Relaxed structures from a DFT study of InMe3 adsorbed on hydroxylated hexagonal La2O3(0001), with 10.0 OH per nm²

They can include metastable forms and reference structures, such as a clean host or a free molecule. Learned potentials proposed many of the starting structures, and made any amorphous part.

A slab (C3H21InLa36O60), relaxed in r2SCAN+rVV10 with the first 45 atoms held:
121
Lattice="11.7859 0 0 -5.893 10.2069 0 0 0 33" pbc="T T F"
O 1.963 1.134 5
O 5.891 1.134 5
O 9.82 1.134 5
O -0.001 4.536 5
O 3.927 4.536 5
O 7.856 4.536 5
O -1.966 7.938 5
O 1.963 7.938 5
O 5.891 7.938 5
La -0.001 2.267 5.603
La 3.928 2.267 5.603
La 7.856 2.267 5.603
La -1.965 5.67 5.603
La 1.963 5.67 5.603
La 5.892 5.67 5.603
La -3.93 9.072 5.603
La -0.001 9.072 5.603
La 3.928 9.072 5.603
O 3.926 0 7.106
O 7.855 0 7.106
O 11.784 0 7.106
O 1.962 3.402 7.106
O 5.891 3.402 7.106
O 9.82 3.402 7.106
O -0.002 6.805 7.106
O 3.926 6.805 7.106
O 7.855 6.805 7.106
La 1.96 1.131 8.585
La 5.888 1.131 8.585
La 9.817 1.131 8.585
La -0.005 4.533 8.585
La 3.924 4.533 8.585
La 7.853 4.533 8.585
La -1.969 7.936 8.585
La 1.96 7.936 8.585
La 5.888 7.936 8.585
O -0.004 2.265 9.241
O 3.924 2.265 9.241
O 7.853 2.265 9.241
O -1.968 5.668 9.241
O 1.96 5.668 9.241
O 5.889 5.668 9.241
O -3.933 9.07 9.241
O -0.004 9.07 9.241
O 3.924 9.07 9.241
O 5.899 1.042 11.016
O 1.893 1.182 11.038
O 9.88 1.169 11.036
O 5.895 7.935 10.959
O 4.002 4.573 11.083
O 7.803 4.569 11.1
O -1.95 7.902 11.137
O 1.899 7.879 11.127
O -0.011 4.559 11.27
La 3.925 2.22 11.686
La 7.869 2.217 11.675
La 2.054 5.628 11.743
La 5.894 5.785 11.731
La -4.003 9.12 11.747
La -0.013 9.068 11.669
La 3.96 9.086 11.732
La 0 2.237 11.809
La -2.055 5.639 11.762
O 5.931 2.766 13.218
O 5.732 9.901 13.201
O 9.279 3.187 13.33
O 2.592 3.258 13.337
O 4.023 7.153 13.289
O -4.044 7.326 13.334
O 8.145 0.103 13.423
O 3.646 0.257 13.408
H 5.912 3.65 13.669
O -0.06 8.656 14.025
O 1.65 5.874 14.115
O 5.953 5.19 14.212
O -1.764 5.803 14.159
O 0.103 2.367 14.345
La 9.868 1.296 14.705
La 5.88 0.78 14.758
La 3.726 4.727 14.799
La 5.866 7.811 14.758
La 2.067 8.023 14.844
La 2.176 1.429 14.892
La 8.094 4.546 14.907
La -2.145 7.997 14.888
La -0.003 4.628 15.147
O 7.643 2.191 15.731
O 4.425 2.548 15.726
O 4.076 9.375 15.841
O -4.455 9.48 15.782
O 3.888 6.628 16.246
O 7.867 6.632 16.23
O -0.094 6.971 16.34
O -1.784 10.008 16.33
O -1.83 3.602 16.381
O 1.918 3.643 16.377
H -3.995 9.372 16.621
O 1.088 9.593 16.609
H 7.765 2.043 16.676
H 4.308 2.369 16.665
H 0.386 8.918 16.693
H 4.008 9.14 16.772
H 7.846 6.681 17.189
H 3.798 6.752 17.196
H -1.462 10.054 17.235
H 9.781 3.316 17.282
H 2.13 3.678 17.313
H -0.108 6.88 17.298
H 9.659 1.333 17.985
H 2.238 7.174 18.515
H 8.342 2.378 18.596
C 8.866 1.427 18.733
In 1.647 9.875 18.727
H 3.76 8.04 18.857
H 5.047 0.824 19.145
C 2.694 7.977 19.102
H -1.016 9.268 19.269
C -0.379 10.119 19.529
H 9.355 1.474 19.709
H 2.625 7.696 20.154
H -0.373 10.195 20.618

A slab (C3H21InLa36O60), relaxed in r2SCAN+rVV10 with the first 45 atoms held:
121
Lattice="11.7859 0 0 -5.893 10.2069 0 0 0 33" pbc="T T F"
O 1.963 1.134 5
O 5.891 1.134 5
O 9.82 1.134 5
O -0.001 4.536 5
O 3.927 4.536 5
O 7.856 4.536 5
O -1.966 7.938 5
O 1.963 7.938 5
O 5.891 7.938 5
La -0.001 2.267 5.603
La 3.928 2.267 5.603
La 7.856 2.267 5.603
La -1.965 5.67 5.603
La 1.963 5.67 5.603
La 5.892 5.67 5.603
La -3.93 9.072 5.603
La -0.001 9.072 5.603
La 3.928 9.072 5.603
O 3.926 0 7.106
O 7.855 0 7.106
O 11.784 0 7.106
O 1.962 3.402 7.106
O 5.891 3.402 7.106
O 9.82 3.402 7.106
O -0.002 6.805 7.106
O 3.926 6.805 7.106
O 7.855 6.805 7.106
La 1.96 1.131 8.585
La 5.888 1.131 8.585
La 9.817 1.131 8.585
La -0.005 4.533 8.585
La 3.924 4.533 8.585
La 7.853 4.533 8.585
La -1.969 7.936 8.585
La 1.96 7.936 8.585
La 5.888 7.936 8.585
O -0.004 2.265 9.241
O 3.924 2.265 9.241
O 7.853 2.265 9.241
O -1.968 5.668 9.241
O 1.96 5.668 9.241
O 5.889 5.668 9.241
O -3.933 9.07 9.241
O -0.004 9.07 9.241
O 3.924 9.07 9.241
O 5.898 1.046 11.015
O 1.895 1.181 11.038
O 9.881 1.17 11.036
O 5.893 7.931 10.96
O 3.999 4.574 11.082
O 7.804 4.572 11.101
O -1.949 7.902 11.135
O 1.901 7.881 11.131
O -0.011 4.557 11.264
La 3.923 2.222 11.686
La 7.869 2.218 11.675
La 2.05 5.626 11.74
La 5.893 5.781 11.73
La -4.004 9.119 11.75
La -0.014 9.071 11.666
La 3.964 9.09 11.731
La 0.002 2.232 11.813
La -2.051 5.64 11.76
O 5.93 2.778 13.207
O 5.754 9.908 13.178
O 9.281 3.197 13.329
O 2.588 3.258 13.339
O 4.018 7.159 13.299
O -4.041 7.311 13.334
O 8.133 0.127 13.417
O 3.651 0.261 13.411
H 5.903 3.652 13.675
O -0.063 8.66 14.019
O 1.642 5.869 14.111
O 5.939 5.2 14.225
O -1.754 5.811 14.161
O 0.093 2.373 14.359
La 5.874 0.783 14.75
La 9.852 1.316 14.715
La 3.713 4.731 14.803
La 5.868 7.807 14.756
La 2.064 8.024 14.831
La 2.173 1.432 14.897
La 8.089 4.57 14.888
La -2.138 8.001 14.895
La -0.004 4.635 15.162
O 7.637 2.213 15.717
O 4.41 2.547 15.709
O 4.083 9.351 15.768
O -4.449 9.474 15.776
O 7.869 6.633 16.237
O 3.844 6.623 16.28
O -0.083 6.974 16.341
O -1.785 10.002 16.337
O -1.858 3.609 16.4
O 1.911 3.642 16.382
H -3.994 9.367 16.618
O 1.104 9.595 16.595
H 7.725 2.155 16.675
H 4.361 2.396 16.66
H 0.434 8.892 16.709
H 3.985 9.262 16.722
H 3.796 6.749 17.23
H 7.86 6.679 17.197
H -1.43 10.104 17.225
H 9.809 3.414 17.333
H 2.163 3.654 17.309
H -0.069 6.91 17.302
H 9.737 1.257 17.777
H 6.06 2.499 18.052
In 7.343 0.06 18.67
C 9.455 0.685 18.666
H 4.253 10.049 18.748
H 4.878 1.399 18.785
C 5.917 1.743 18.829
H 1.479 7.557 19.163
H -0.166 8.16 19.435
H 9.636 1.33 19.53
C 0.894 8.369 19.604
H 6.044 2.241 19.793
H 1.064 8.355 20.682

A slab (C3H21InLa36O60), relaxed in r2SCAN+rVV10 with the first 45 atoms held:
121
Lattice="11.7859 0 0 -5.893 10.2069 0 0 0 33" pbc="T T F"
O 1.963 1.134 5
O 5.891 1.134 5
O 9.82 1.134 5
O -0.001 4.536 5
O 3.927 4.536 5
O 7.856 4.536 5
O -1.966 7.938 5
O 1.963 7.938 5
O 5.891 7.938 5
La -0.001 2.267 5.603
La 3.928 2.267 5.603
La 7.856 2.267 5.603
La -1.965 5.67 5.603
La 1.963 5.67 5.603
La 5.892 5.67 5.603
La -3.93 9.072 5.603
La -0.001 9.072 5.603
La 3.928 9.072 5.603
O 3.926 0 7.106
O 7.855 0 7.106
O 11.784 0 7.106
O 1.962 3.402 7.106
O 5.891 3.402 7.106
O 9.82 3.402 7.106
O -0.002 6.805 7.106
O 3.926 6.805 7.106
O 7.855 6.805 7.106
La 1.96 1.131 8.585
La 5.888 1.131 8.585
La 9.817 1.131 8.585
La -0.005 4.533 8.585
La 3.924 4.533 8.585
La 7.853 4.533 8.585
La -1.969 7.936 8.585
La 1.96 7.936 8.585
La 5.888 7.936 8.585
O -0.004 2.265 9.241
O 3.924 2.265 9.241
O 7.853 2.265 9.241
O -1.968 5.668 9.241
O 1.96 5.668 9.241
O 5.889 5.668 9.241
O -3.933 9.07 9.241
O -0.004 9.07 9.241
O 3.924 9.07 9.241
O 5.884 1.047 11.02
O 1.892 1.165 11.037
O 9.884 1.171 11.044
O 5.887 7.927 10.957
O 3.977 4.571 11.092
O 7.79 4.575 11.085
O -1.921 7.891 11.124
O 1.93 7.904 11.131
O -0.002 4.559 11.259
La 3.906 2.22 11.673
La 7.861 2.225 11.679
La 2.046 5.644 11.749
La 5.885 5.776 11.728
La -3.98 9.089 11.747
La -0.002 9.07 11.663
La -0.003 2.238 11.805
La -2.056 5.637 11.75
La 3.99 9.101 11.751
O 5.864 2.812 13.183
O 5.95 9.866 13.184
O 2.51 3.21 13.328
O 9.232 3.255 13.325
O -4.036 7.185 13.314
O 4.039 7.22 13.3
O 3.644 0.2 13.422
O 8.112 0.26 13.427
H 5.887 3.674 13.673
O 0.01 8.694 14.022
O 1.709 5.83 14.13
O -1.677 5.866 14.127
O 5.877 5.202 14.246
O -0.04 2.35 14.346
La 5.886 0.814 14.708
La 5.892 7.807 14.728
La 2.003 1.355 14.767
La 9.687 1.422 14.829
La 3.693 4.641 14.839
La 8.082 4.705 14.824
La -2.04 8.019 14.929
La 2.072 7.993 14.921
La -0.003 4.634 15.158
O 4.237 2.346 15.712
O 7.482 2.424 15.685
O 4.169 9.364 15.672
O -4.221 9.406 15.842
O 3.875 6.596 16.27
O 7.924 6.66 16.293
O 0.05 6.882 16.285
O 1.863 3.558 16.376
O -1.907 3.659 16.371
O -1.246 9.715 16.521
H 7.451 2.355 16.648
H 4.089 9.324 16.632
O 1.409 9.773 16.577
H 4.149 2.35 16.67
H -4.111 9.047 16.727
H 0.482 9.539 16.82
H 7.947 6.572 17.25
H 3.849 6.685 17.226
H 0.031 7.171 17.202
H -1.736 10.154 17.219
H 1.967 3.537 17.331
H 9.663 3.504 17.294
H 10.501 1.377 17.614
H 5.861 2.002 18.218
C 10.172 0.703 18.412
H 4.917 10.022 18.38
In 8.005 0.25 18.556
H 7.263 3.001 18.636
C 6.757 2.052 18.844
H 2.009 7.768 19.135
H 10.405 1.218 19.35
H 0.486 8.513 19.637
C 1.572 8.637 19.635
H 6.426 2.091 19.884
H 1.913 8.635 20.672

A slab (C3H21InLa36O60), relaxed in r2SCAN+rVV10 with the first 45 atoms held:
121
Lattice="11.7859 0 0 -5.893 10.2069 0 0 0 33" pbc="T T F"
O 1.963 1.134 5
O 5.891 1.134 5
O 9.82 1.134 5
O -0.001 4.536 5
O 3.927 4.536 5
O 7.856 4.536 5
O -1.966 7.938 5
O 1.963 7.938 5
O 5.891 7.938 5
La -0.001 2.267 5.603
La 3.928 2.267 5.603
La 7.856 2.267 5.603
La -1.965 5.67 5.603
La 1.963 5.67 5.603
La 5.892 5.67 5.603
La -3.93 9.072 5.603
La -0.001 9.072 5.603
La 3.928 9.072 5.603
O 3.926 0 7.106
O 7.855 0 7.106
O 11.784 0 7.106
O 1.962 3.402 7.106
O 5.891 3.402 7.106
O 9.82 3.402 7.106
O -0.002 6.805 7.106
O 3.926 6.805 7.106
O 7.855 6.805 7.106
La 1.96 1.131 8.585
La 5.888 1.131 8.585
La 9.817 1.131 8.585
La -0.005 4.533 8.585
La 3.924 4.533 8.585
La 7.853 4.533 8.585
La -1.969 7.936 8.585
La 1.96 7.936 8.585
La 5.888 7.936 8.585
O -0.004 2.265 9.241
O 3.924 2.265 9.241
O 7.853 2.265 9.241
O -1.968 5.668 9.241
O 1.96 5.668 9.241
O 5.889 5.668 9.241
O -3.933 9.07 9.241
O -0.004 9.07 9.241
O 3.924 9.07 9.241
O 5.898 1.045 11.015
O 1.897 1.182 11.037
O 9.878 1.171 11.035
O 5.894 7.932 10.957
O 4.001 4.571 11.083
O 7.801 4.568 11.101
O -1.948 7.902 11.134
O 1.902 7.88 11.133
O -0.011 4.557 11.273
La 3.925 2.22 11.689
La 7.868 2.217 11.677
La 2.054 5.625 11.741
La 5.892 5.784 11.731
La -4.004 9.12 11.749
La -0.014 9.07 11.667
La 3.967 9.092 11.73
La 0.001 2.228 11.812
La -2.056 5.641 11.758
O 5.928 2.765 13.223
O 5.759 9.914 13.173
O 9.274 3.19 13.338
O 2.589 3.253 13.344
O 4.027 7.159 13.291
O -4.046 7.308 13.326
O 8.143 0.121 13.424
O 3.648 0.257 13.414
H 5.904 3.649 13.675
O -0.058 8.659 14.02
O -1.761 5.809 14.15
O 1.654 5.868 14.111
O 5.94 5.19 14.221
O 0.09 2.366 14.355
La 9.853 1.311 14.719
La 5.877 0.778 14.764
La 3.718 4.722 14.814
La 5.872 7.8 14.757
La 2.076 8.021 14.823
La 2.167 1.426 14.893
La 8.089 4.564 14.898
La -2.137 8 14.891
La -0.005 4.632 15.138
O 7.629 2.209 15.745
O 4.41 2.538 15.736
O 4.093 9.345 15.771
O -4.444 9.47 15.776
O 7.865 6.636 16.232
O 3.863 6.62 16.271
O -0.115 6.968 16.33
O -1.773 9.994 16.346
O -1.855 3.647 16.398
O 1.903 3.641 16.381
H -3.985 9.365 16.616
O 1.117 9.569 16.589
H 7.73 2.116 16.699
H 4.295 2.366 16.676
H 0.419 8.891 16.687
H 4.028 9.234 16.725
H 7.853 6.683 17.192
H 3.764 6.756 17.217
H -1.422 10.095 17.236
H -1.934 3.417 17.328
H 2.114 3.678 17.318
H -0.123 6.878 17.289
H 9.593 1.409 17.604
H 1.866 7.12 18.377
C 9.506 0.854 18.542
H 10.404 0.238 18.642
H 5.667 1.576 18.593
In 1.76 9.868 18.682
C 2.082 7.767 19.233
C 5.88 0.785 19.321
H 4.997 0.145 19.404
H 9.528 1.591 19.351
H 3.12 7.598 19.535
H 1.443 7.449 20.059
H 6.025 1.266 20.291
